Relaxed surfaces of VSCl (F-43m)

Miller indices refer to the conventional cell with roughly a = 9.7 Å. A slab's termination, or an adsorbate's site, needn't be the most stable one. Unless it was free, the lattice is the bulk crystal's, which may come from another functional.

A (100) slab (16 Cl, 16 S and 16 V atoms), relaxed in r2SCAN+rVV10:
48
Lattice="6.8296 0 0 0 6.8296 0 0 0 31.8859" pbc="T T F"
Cl 0 1.89 7.15
Cl 0 4.94 7.15
S 3.415 1.724 7.315
S 3.415 5.106 7.315
V 1.883 3.415 7.575
V 4.946 3.415 7.575
V 3.415 1.923 9.676
V 3.415 4.907 9.676
Cl 1.783 0 9.851
Cl 5.047 0 9.851
S 1.691 3.415 9.858
S 5.139 3.415 9.858
Cl 3.415 1.63 12.187
Cl 3.415 5.2 12.187
S 0 1.723 12.251
S 0 5.107 12.251
V 1.486 0 12.369
V 5.344 0 12.369
V 0 1.485 14.596
V 0 5.344 14.596
S 1.725 0 14.716
S 5.105 0 14.716
Cl 1.631 3.415 14.774
Cl 5.199 3.415 14.774
Cl 0 1.784 17.112
Cl 0 5.046 17.112
S 3.415 1.69 17.17
S 3.415 5.14 17.17
V 1.929 3.415 17.29
V 4.9 3.415 17.29
V 3.415 1.929 19.517
V 3.415 4.901 19.517
S 1.692 3.415 19.635
S 5.138 3.415 19.635
Cl 1.785 0 19.699
Cl 5.044 0 19.699
Cl 3.415 1.632 22.035
S 0 1.724 22.028
S 0 5.106 22.028
Cl 3.415 5.198 22.035
V 1.492 0 22.21
V 5.337 0 22.21
V 0 1.532 24.311
V 0 5.298 24.311
S 1.691 0 24.571
S 5.139 0 24.571
Cl 1.525 3.415 24.736
Cl 5.304 3.415 24.736

A (311) slab (32 Cl, 32 S and 32 V atoms), relaxed in r2SCAN+rVV10 with the first 38 atoms held:
96
Lattice="11.9709 0 0 -4.1782 13.1335 0 0 0 26.7476" pbc="T T F"
V 9.834 2.813 11.49
V 7.744 9.38 11.49
Cl 0.1 1.796 12.109
Cl -0.889 4.927 12.112
Cl -1.989 8.363 12.109
Cl -2.978 11.494 12.112
S 6.076 1.704 12.165
Cl 5.096 5.007 12.243
S 3.987 8.271 12.165
Cl 3.007 11.574 12.243
V 7.163 3.625 12.735
V 5.074 10.192 12.735
V 8.138 0.729 12.759
V 6.049 7.296 12.759
V 1.178 3.856 13.114
V -0.911 10.423 13.114
S 3.104 2.589 13.606
S 9.089 2.606 13.634
S 2.058 5.899 13.609
Cl 7.946 5.86 13.633
S 1.015 9.156 13.606
S 7 9.173 13.634
Cl 5.857 12.426 13.633
S -0.031 12.466 13.609
V 3.848 4.589 14.406
V 1.759 11.156 14.406
Cl 7.185 0.136 15.028
Cl 6.086 3.572 15.026
Cl 5.096 6.703 15.028
Cl 3.997 10.139 15.026
S 0.091 3.48 15.082
S -1.998 10.047 15.082
Cl 1.2 0.216 15.16
Cl -0.889 6.783 15.16
V 2.153 2.505 15.675
V 1.178 5.401 15.651
V 0.064 9.071 15.675
V -0.911 11.968 15.651
V 1.625 0.334 7.546
V -0.464 6.9 7.546
S 2.348 2.417 7.805
S 1.339 5.634 7.786
S 0.259 8.983 7.805
S -0.75 12.201 7.786
V 4.001 1.109 8.839
V 1.912 7.676 8.839
Cl 6.237 0.2 8.957
Cl 4.148 6.767 8.957
Cl 5.248 3.119 9.091
S -1.939 6.498 9.142
Cl 3.159 9.686 9.091
S -4.028 13.065 9.142
Cl -0.841 3.232 9.28
Cl -2.93 9.799 9.28
V 1.205 1.933 9.883
V 0.13 5.469 9.861
V -0.884 8.5 9.883
V -1.959 12.035 9.861
V 7.096 2.027 10.254
V 5.007 8.594 10.254
S 9.073 0.819 10.65
S 8.043 4.075 10.638
S 6.983 7.386 10.65
S 5.954 10.642 10.638
S 3.149 0.821 10.816
Cl 2.016 4.102 10.75
S 1.06 7.388 10.816
Cl -0.073 10.669 10.75
V 7.088 5.604 15.98
V 4.999 12.17 15.98
Cl 4.013 1.066 16.41
Cl 1.924 7.632 16.41
S 10.212 1.093 16.479
S 9.152 4.42 16.464
S 8.123 7.66 16.479
S 7.063 10.987 16.464
S 3.093 4.391 16.565
S 1.004 10.957 16.565
V -1.913 6.435 17.385
V -4.002 13.002 17.385
Cl 1.147 1.953 17.876
Cl 0.068 5.29 17.894
Cl -0.942 8.519 17.876
Cl -2.022 11.857 17.894
S 6.213 5.268 18.14
S 4.123 11.834 18.14
Cl 7.256 2.002 18.279
Cl 5.167 8.569 18.279
V 9.353 0.79 18.444
V 8.273 4.192 18.418
V 7.264 7.357 18.444
V 6.183 10.759 18.418
S 8.997 6.15 19.488
S 6.907 12.717 19.488
Cl 9.892 2.843 19.595
Cl 7.803 9.41 19.595
